Relaxed structures: amorphous C74Si21N5 at 2.865 g/cm³

A learned potential made each cell by melting and quenching, and DFT then relaxed it at 0 K.

A cell of the glass, at a fixed density (C73N4Si21), relaxed in r2SCAN+rVV10:
98
Lattice="9.5919 0 0 0 9.5919 0 0 0 9.5919" pbc="T T T"
C 8.169 1.187 0.081
C 2.443 5.022 0.063
C 5.926 6.948 0.051
C 7.467 6.86 0.203
C 2.634 7.535 0.192
C 4.54 9.092 0.181
C 0.418 9.241 0.196
C 8.734 0.056 0.529
Si 0.578 5.098 0.606
C 6.446 5.646 0.681
Si 0.921 7.656 0.732
Si 6.544 1.159 0.774
N 9.464 3.529 0.812
C 5.167 7.874 0.923
C 3.344 5.079 1.199
Si 4.252 2.4 1.467
C 7.938 7.465 1.493
N 6.013 2.55 1.622
Si 3.676 6.891 1.568
C 8.192 8.97 1.727
C 3.875 4.102 1.927
C 6.737 9.442 2.065
C 6.351 5.699 2.197
C 5.927 8.163 2.167
C 0.733 5.769 2.358
Si 0.102 3.132 2.538
C 7.011 6.997 2.545
C 0.894 7.163 2.466
C 9.112 9.411 2.89
C 0.762 0.452 3.032
Si 3.504 0.762 2.97
C 1.268 1.757 3.207
Si 5.033 4.848 3.169
Si 6.551 2.347 3.264
C 0.766 4.699 3.251
C 3.612 7.452 3.347
C 6.454 0.52 3.442
C 5.005 8.159 3.458
Si 1.818 8.383 3.573
C 8.264 2.926 3.678
C 5.041 0.044 3.834
C 2.528 1.994 3.891
C 3.744 6.168 4.187
C 7.226 7.402 4.15
Si 7.841 9.187 4.195
C 5.402 3.361 4.279
C 5.782 7.332 4.425
C 1.003 4.672 4.64
C 5.051 6.258 4.847
Si 7.824 4.27 4.859
C 9.026 2.617 4.995
Si 3.749 2.777 5.055
Si 2.475 5.542 5.432
Si 8.342 6.409 5.372
C 0.279 3.766 5.489
C 6.283 3.578 5.573
Si 0.654 7.812 5.6
Si 4.985 0.206 5.676
C 8.96 1.517 5.821
C 8.137 0.268 5.867
Si 5.363 5.039 6.145
N 4.409 1.683 6.184
C 3.623 4.314 6.306
C 6.735 0.407 6.573
C 1.96 7.02 6.628
C 4.397 8.371 6.658
C 8.982 8.86 6.722
C 0.287 1.42 6.89
C 0.67 3.823 6.882
Si 5.997 2.327 6.986
C 3.378 7.419 6.993
C 7.662 6.43 7.231
C 0.302 0.191 7.443
C 6.696 8.785 7.407
C 6.236 5.833 7.538
C 7.955 8.031 7.535
C 5.483 8.123 7.506
C 1.362 4.753 7.593
C 0.713 2.558 7.655
C 3.617 3.874 7.691
C 1.432 6.23 7.881
C 3.847 6.603 8.02
N 7.41 3.271 8.2
C 4.754 3.163 8.318
C 5.34 6.862 8.264
C 1.971 2.603 8.419
C 2.364 4.037 8.491
C 8.36 6.861 8.525
C 1.034 9.557 8.618
C 2.841 1.59 8.73
C 2.452 0.218 8.777
Si 6.286 4.386 8.827
C 2.647 6.302 8.845
C 0.202 6.489 8.921
Si 8.807 2.698 8.98
C 4.207 1.937 9.153
C 3.201 8.834 9.384
C 5.06 0.749 9.464

A cell of the glass, at a fixed density (C75N6Si21), relaxed in r2SCAN+rVV10:
102
Lattice="9.7 0 0 0 9.7 0 0 0 9.7" pbc="T T T"
C 4.381 4.788 0.115
Si 1.097 4.266 0.186
C 2.557 0.905 0.641
C 2.009 9.235 0.595
C 3.852 3.503 0.714
C 6.04 7.309 0.72
Si 0.17 0.468 0.857
N 9.672 7.104 0.988
C 7.901 0.006 1.063
Si 4.449 6.343 1.116
Si 9.112 3.197 1.3
Si 5.551 2.966 1.355
Si 7.337 5.33 1.425
Si 1.328 6.169 1.553
C 2.923 8.612 1.57
C 3.348 1.09 1.855
C 2.898 3.507 1.885
C 2.938 7.206 1.858
Si 8.484 7.981 1.921
C 6.801 7.11 1.959
C 7.457 0.884 2.135
C 6.331 1.657 2.329
C 9.623 1.686 2.283
C 3.806 9.531 2.282
N 8.463 4.368 2.37
C 5.888 4.449 2.453
C 3.072 2.243 2.694
C 4.982 5.617 2.805
Si 2.234 4.705 3.132
C 8.485 1.136 3.197
C 5.959 6.781 3.224
C 4.793 9.216 3.31
Si 1.298 1.826 3.44
C 3.331 7.193 3.365
C 9.31 8.296 3.599
Si 7.279 4.387 3.696
C 4.769 7.803 3.708
C 6.152 1.708 3.818
C 3.669 5.768 3.845
C 1.092 8.634 3.781
C 5.765 0.248 4.06
C 3.68 2.489 4.101
C 2.312 8.093 4.117
C 8.987 0.03 4.22
C 7.049 6.143 4.198
C 1.418 3.471 4.317
C 7.665 1.838 4.355
C 0.811 0.222 4.562
C 5.002 2.402 4.552
Si 8.867 6.58 4.592
C 2.622 2.947 5
C 7.987 3.227 4.991
C 6.64 9.455 5.035
C 7.901 0.542 5.201
C 4.703 7.543 5.208
Si 0.01 4.216 5.261
C 4.057 6.172 5.278
C 2.691 8.832 5.338
C 7.324 6.494 5.655
C 1.641 9.667 5.816
Si 6.322 7.96 5.913
C 5.121 2.632 5.973
C 3.866 8.564 5.977
C 2.707 2.765 6.378
C 7.588 3.188 6.482
C 8.354 0.764 6.572
C 3.795 5.768 6.572
C 3.972 2.494 6.796
C 6.151 3.022 6.825
C 7.023 5.65 6.811
C 0.666 4.25 7.025
C 8.249 2.001 7.153
C 7.62 4.477 7.249
C 1.436 0.1 7.276
C 1.62 3.001 7.423
Si 2.238 5.401 7.493
Si 5.405 6.028 7.552
N 5.755 7.875 7.666
Si 4.346 9.021 7.714
Si 9.31 9.412 7.733
C 1.377 1.523 8.152
C 4.396 2.339 8.191
C 5.625 3.24 8.274
C 9.589 4.768 8.268
N 1.568 6.87 8.277
N 8.595 7.914 8.293
C 5.01 0.947 8.443
C 8.642 2.082 8.515
C 2.325 3.805 8.536
Si 2.249 8.46 8.499
C 8.13 4.384 8.67
C 5.181 4.655 8.725
C 0.023 1.217 8.89
Si 9.497 6.54 8.934
Si 6.938 8.021 8.953
C 3.299 2.842 9.141
C 6.164 1.092 9.203
C 2.398 1.7 9.28
C 6.454 2.604 9.419
C 7.964 3.005 9.403
N 7.831 5.5 9.509
C 6.999 0.006 9.619

A cell of the glass, at a fixed density (C73N4Si21), relaxed in r2SCAN+rVV10:
98
Lattice="9.5919 0 0 0 9.5919 0 0 0 9.5919" pbc="T T T"
C 6.894 1.269 0.147
C 0.912 8.62 0.223
C 8.36 3.248 0.32
C 4.049 8.604 0.25
C 8.905 8.598 0.278
C 0.197 1.239 0.407
C 3.006 2.015 0.448
C 0.061 2.662 0.505
C 5.582 8.779 0.525
C 0.751 6.437 0.564
C 6.546 7.465 0.577
C 3.217 4.414 0.726
C 1.769 7.567 0.671
C 2.362 3.311 0.788
C 8.128 7.453 0.918
C 3.22 7.613 0.891
C 7.921 4.374 0.983
Si 6.098 4.676 0.986
C 8.855 0.297 1.143
C 1.016 3.483 1.194
C 8.994 6.435 1.272
C 7.51 0.845 1.432
C 5.711 6.459 1.488
C 3.443 5.247 1.833
C 4.048 6.647 1.807
C 8.793 5.083 1.983
C 0.533 4.375 2.195
Si 6 9.59 2.203
Si 3.278 1.666 2.331
C 7.503 1.976 2.302
Si 5.958 2.887 2.535
N 4.967 1.399 2.604
Si 0.46 0.329 2.804
N 2.247 0.359 2.834
C 6.272 6.284 2.835
C 3.327 4.697 3.112
C 8.195 2.39 3.371
C 2.969 3.239 3.415
C 4.065 7.069 3.402
Si 7.601 5.272 3.534
Si 1.068 3.435 3.72
C 0.098 8.334 3.69
C 6.314 8.591 3.721
C 9.534 1.868 3.832
C 5.611 7.17 3.816
Si 2.829 8.595 3.83
C 7.245 3.441 3.975
C 1.203 7.574 3.973
C 3.51 5.761 4.167
Si 8.035 8.17 4.485
Si 1.729 6.046 4.897
C 7.583 6.393 5.093
Si 3.429 2.751 5.171
C 6.052 6.665 5.254
Si 5.483 9.228 5.254
C 1.093 4.297 5.361
C 3.584 9.329 5.448
Si 9.249 1.339 5.599
Si 6.672 2.763 5.573
Si 4.728 5.382 5.62
N 8.346 9.335 5.824
C 5.055 3.618 5.921
C 3.529 1.128 6.105
C 1.976 3.28 6.087
C 6.018 1.075 6.167
C 8.201 5.761 6.249
C 5.806 7.768 6.372
C 3.334 8.215 6.424
Si 9.282 4.322 6.491
C 8.322 2.724 6.565
N 0.756 0.736 6.74
Si 1.733 7.346 6.779
C 4.403 7.491 6.794
C 4.796 1.431 6.989
Si 2.061 1.723 7.143
C 4.73 2.942 7.133
Si 0.016 8.813 7.089
C 4.329 6.138 7.321
Si 7.263 0.299 7.379
C 8.185 5.997 7.637
C 7.835 2.033 7.761
C 9.347 5.272 8.102
C 3.219 5.581 8.097
C 5.572 5.858 8.083
C 1.976 6.066 8.091
Si 6.905 7.179 8.179
C 4.18 3.272 8.361
C 8.327 8.668 8.376
C 4.71 0.937 8.523
C 3.63 0.009 8.963
C 3.855 4.566 8.985
C 5.308 4.936 9.011
C 0.817 5.781 8.951
C 2.433 0.932 9.061
C 7.532 2.357 9.064
C 5.962 0.384 9.18
C 4.189 2.184 9.18
C 1.218 0.399 9.591

A cell of the glass, at a fixed density (C75N6Si21), relaxed in r2SCAN+rVV10:
102
Lattice="9.7 0 0 0 9.7 0 0 0 9.7" pbc="T T T"
C 5.839 4.995 0.139
C 8.053 0.561 0.198
C 3.458 1.515 0.165
C 2.93 6.78 0.345
C 2.901 2.866 0.384
C 0.762 8.805 0.364
C 2.764 5.296 0.503
Si 6.343 9.359 0.628
C 5.595 3.918 0.89
Si 2.376 0.082 1.031
C 8.952 3.262 1.017
C 9.406 4.729 1.111
C 7.966 6.937 1.238
Si 4.895 1.269 1.472
C 2.067 4.691 1.532
C 8.361 0.989 1.602
C 2.396 3.229 1.605
C 8.249 5.512 1.569
C 5.728 2.86 1.78
Si 9.559 7.905 1.751
C 9.042 2.205 1.868
Si 3.516 7.799 1.95
C 0.819 5.112 2.224
C 6.914 7.299 2.267
C 6.465 8.647 2.444
C 7.41 5.103 2.544
Si 1.832 1.768 2.648
C 0.724 6.566 2.816
C 6.501 2.802 2.928
C 6.53 6.155 2.92
Si 3.574 4.455 3.022
C 0.116 2.297 3.083
C 5.151 8.836 3.166
Si 7.754 0.283 3.256
C 4.933 0.703 3.335
C 7.318 3.876 3.34
C 3.239 6.326 3.304
C 2.029 7.131 3.372
Si 0.682 3.94 3.739
Si 0.336 9.131 3.668
C 6.313 1.523 3.764
C 9.448 1.162 3.935
Si 5.513 5.302 4.15
C 1.944 8.336 4.135
C 2.446 3.659 4.36
C 2.311 2.11 4.497
C 8.083 3.846 4.557
C 4.011 6.321 4.589
Si 9.615 6.547 4.651
Si 3.679 0.887 4.77
Si 4.627 8.016 4.784
C 8.544 8.823 4.818
C 9.22 4.733 4.97
C 6.489 2.141 5.121
N 8.23 7.462 5.141
C 2.957 8.887 5.126
C 0.086 1.143 5.364
C 7.7 2.849 5.413
C 1.274 1.862 5.644
C 2.773 4.328 5.641
N 6.435 5.372 5.589
C 3.409 5.551 5.703
C 8.704 0.164 5.875
N 5.75 8.028 6.096
C 5.614 2.167 6.17
Si 7.012 6.868 6.173
C 4.73 1.016 6.256
C 0.909 6.865 6.287
C 9.403 4.799 6.444
C 2.682 8.672 6.616
C 8.187 2.73 6.738
C 7.771 0.367 6.88
C 1.742 2.436 6.914
C 2.478 3.648 6.907
Si 6.02 9.513 6.852
C 1.696 7.741 7.026
C 0.307 5.867 7.109
Si 6.058 4.877 7.181
C 5.715 3.062 7.281
C 8.833 3.845 7.259
Si 3.966 5.74 7.403
C 7.91 1.624 7.599
C 4.397 0.524 7.665
C 3.492 9.066 7.711
N 7.111 6.213 7.789
C 1.232 1.781 8.041
N 2.916 4.421 7.963
C 5.003 2.777 8.429
C 0.395 6 8.539
C 0.526 0.946 8.622
C 8.886 3.986 8.626
C 4.315 1.565 8.665
Si 4.099 7.599 8.759
Si 1.448 7.458 8.935
C 7.923 1.766 8.986
C 3.272 4.129 9.342
C 9.569 5.005 9.309
C 9.519 0.051 9.403
C 4.803 3.911 9.371
Si 6.748 6.576 9.426
N 5.695 7.988 9.415
C 8.407 2.987 9.466
